CsK3FBr3 (Pm-3m)

This crystal was modelled from CsRb3ClBr3 (Pm-3m; itself a randomly generated crystal) by replacing Rb by K, then replacing Cl by F.

We optimised the atoms and lattice with plane-wave PBEsol in VASP, keeping the symmetry. We then ran the hybrid HSE06@PBE (GPAW) on the result. For comparison we relaxed it with the machine-learned potential PET-MAD-S 1.6.

Computing times, on virtual CPUs of a shared server
Method | k-points | One run
PBEsol (VASP) | 4×4×4 | not given
HSE06@PBE (GPAW) | 2×2×2 | 68 s on 2 CPUs
PET-MAD-S 1.6 | n/a | under 1 s on 1 CPU
One run is the wall time to compute the 8-atom cell from scratch, at fixed geometry with those k-points, plus any analysis of its bands, orbitals and charges, which differs between methods.

A machine-learned potential finds that this structure, once disturbed, distorts and gains at least 64 meV per atom. The formation energy's elemental references include the Br2 molecule.

The crystal is cubic (Pm-3m). Its primitive cell in extended XYZ format, in Å:
8
Lattice="6.647 0 0 0 6.647 0 0 0 6.647" pbc="T T T"
F 0 0 0
Br 3.324 3.324 0
Br 3.324 0 3.324
Br 0 3.324 3.324
K 0 3.324 0
K 3.324 0 0
K 0 0 3.324
Cs 3.324 3.324 3.324

Cs has 6 Br at 3.32 Å; K has 4 Br at 3.32 and 2 F at 3.32 Å.

Band gap (eV): PBEsol gives 3.92, HSE06@PBE gives 5.25
Formation energy (eV/atom): PBEsol gives −1.928, PET-MAD-S 1.6 gives −2.146
Volume per atom (Å³): PBEsol gives 36.71, PET-MAD-S 1.6 gives 37.70
Bulk modulus (GPa): PBEsol gives 15, PET-MAD-S 1.6 gives 15
Harmonic-mean electron mass (m_e): PBEsol gives 0.431
Long-wavelength refractive index: PBEsol gives 1.56
Shear modulus (GPa): PBEsol gives 8, PET-MAD-S 1.6 gives 9
Debye temperature from elasticity (K): PBEsol gives 163, PET-MAD-S 1.6 gives 173

In PBEsol the gap is direct; the valence edge is mainly F p; the conduction edge is mainly K s and Br s.

At 0 K, PBEsol finds it unstable, with imaginary vibration at the zone centre (down to 118i cm⁻¹).